Relaxed surfaces of TiS (P-6m2)

Miller indices refer to the conventional cell with roughly a = 3.3 Å, c = 3.2 Å. A slab's termination, or an adsorbate's site, needn't be the most stable one. Unless it was free, the lattice is the bulk crystal's, which may come from another functional.

A (10-11) slab (5 S and 5 Ti atoms), relaxed in r2SCAN with the first 5 atoms held:
10
Lattice="3.2658 0 0 1.6329 4.2795 0 0 0 23.544" pbc="T T F"
S 3.266 0.068 6.032
Ti 1.633 1.785 6.572
S 3.266 2.44 8.233
Ti 3.266 0.011 8.534
S 1.633 0.582 10.345
Ti 3.266 2.414 10.693
S 1.633 2.997 12.431
Ti 1.633 0.556 12.875
S 3.266 1.147 14.775
Ti 1.633 2.991 14.763

A (10-11) slab with Cl added as an adsorbate (1 Cl, 15 S and 15 Ti atoms), relaxed in r2SCAN with the first 15 atoms held:
31
Lattice="4.8987 4.2795 0 -4.8987 4.2795 0 0 0 23.544" pbc="T T F"
S 0 0.068 6.032
S -1.633 4.347 6.032
S 1.633 4.347 6.032
Ti -1.633 1.785 6.572
Ti 1.633 1.785 6.572
Ti 0 6.064 6.572
S 0 2.44 8.233
S -1.633 6.72 8.233
S 1.633 6.72 8.233
Ti 0 0.011 8.534
Ti -1.633 4.291 8.534
Ti 1.633 4.291 8.534
S -3.266 4.862 10.345
S 0 4.862 10.345
S 3.266 4.862 10.345
Ti 0 2.416 10.699
Ti -1.642 6.69 10.692
Ti 1.642 6.69 10.692
S 0 7.272 12.409
S -1.623 2.998 12.459
S 1.623 2.998 12.459
Ti -3.254 4.826 12.848
Ti 3.254 4.826 12.848
Ti 0 4.837 12.87
S 0 1.035 14.621
S -1.662 5.443 14.719
S 1.662 5.443 14.719
Ti 0 7.219 14.739
Ti -1.541 2.969 14.86
Ti 1.541 2.969 14.86
Cl 0 3.335 16.767

A (10-11) slab with Cl added as an adsorbate (1 Cl, 15 S and 15 Ti atoms), relaxed in r2SCAN with the first 15 atoms held:
31
Lattice="4.8987 4.2795 0 -4.8987 4.2795 0 0 0 23.544" pbc="T T F"
S 0 0.068 6.032
S -1.633 4.347 6.032
S 1.633 4.347 6.032
Ti -1.633 1.785 6.572
Ti 1.633 1.785 6.572
Ti 0 6.064 6.572
S 0 2.44 8.233
S -1.633 6.72 8.233
S 1.633 6.72 8.233
Ti 0 0.011 8.534
Ti -1.633 4.291 8.534
Ti 1.633 4.291 8.534
S -3.266 4.862 10.345
S 0 4.862 10.345
S 3.266 4.862 10.345
Ti -0.008 2.411 10.697
Ti -1.633 6.692 10.685
Ti 1.641 6.691 10.697
S 1.632 3.002 12.422
S 0.001 7.281 12.422
S -1.633 2.986 12.465
Ti -3.262 4.831 12.856
Ti -0.004 4.831 12.856
Ti 3.266 4.831 12.881
S 0.025 1.108 14.727
S -1.633 5.434 14.658
S 1.608 5.387 14.727
Ti 1.643 2.961 14.758
Ti -0.01 7.241 14.758
Ti -1.633 2.969 14.93
Cl -1.633 3.123 17.186

A (10-11) slab with OH added as an adsorbate (1 H, 1 O, 15 S and 15 Ti atoms), relaxed in r2SCAN with the first 15 atoms held:
32
Lattice="4.8987 4.2795 0 -4.8987 4.2795 0 0 0 23.544" pbc="T T F"
S 0 0.068 6.032
S -1.633 4.347 6.032
S 1.633 4.347 6.032
Ti -1.633 1.785 6.572
Ti 1.633 1.785 6.572
Ti 0 6.064 6.572
S 0 2.44 8.233
S -1.633 6.72 8.233
S 1.633 6.72 8.233
Ti 0 0.011 8.534
Ti -1.633 4.291 8.534
Ti 1.633 4.291 8.534
S -3.266 4.862 10.345
S 0 4.862 10.345
S 3.266 4.862 10.345
Ti 0 2.417 10.698
Ti -1.642 6.689 10.693
Ti 1.642 6.689 10.693
S 0 7.277 12.406
S -1.623 2.995 12.458
S 1.623 2.995 12.458
Ti -3.256 4.823 12.848
Ti 3.256 4.823 12.848
Ti 0 4.841 12.869
S 0 0.995 14.632
Ti 0 7.196 14.73
S -1.672 5.447 14.766
S 1.672 5.447 14.766
Ti -1.471 2.972 14.856
Ti 1.471 2.972 14.856
O 0 3.304 16.245
H 0 4.195 16.61

A (10-11) slab with OH added as an adsorbate (1 H, 1 O, 15 S and 15 Ti atoms), relaxed in r2SCAN with the first 15 atoms held:
32
Lattice="4.8987 4.2795 0 -4.8987 4.2795 0 0 0 23.544" pbc="T T F"
S 0 0.068 6.032
S -1.633 4.347 6.032
S 1.633 4.347 6.032
Ti -1.633 1.785 6.572
Ti 1.633 1.785 6.572
Ti 0 6.064 6.572
S 0 2.44 8.233
S -1.633 6.72 8.233
S 1.633 6.72 8.233
Ti 0 0.011 8.534
Ti -1.633 4.291 8.534
Ti 1.633 4.291 8.534
S -3.266 4.862 10.345
S 0 4.862 10.345
S 3.266 4.862 10.345
Ti 0.008 2.411 10.698
Ti -1.641 6.69 10.698
Ti 1.633 6.693 10.686
S -1.633 3.002 12.424
S 0 7.281 12.423
S 1.633 2.985 12.461
Ti -3.266 4.833 12.885
Ti 0.007 4.833 12.856
Ti 3.259 4.833 12.857
S -0.03 1.119 14.742
S -1.602 5.398 14.741
S 1.633 5.419 14.659
Ti -1.68 2.969 14.759
Ti 0.048 7.248 14.757
Ti 1.633 2.971 14.951
O 1.638 3.049 16.786
H 1.64 2.343 17.434
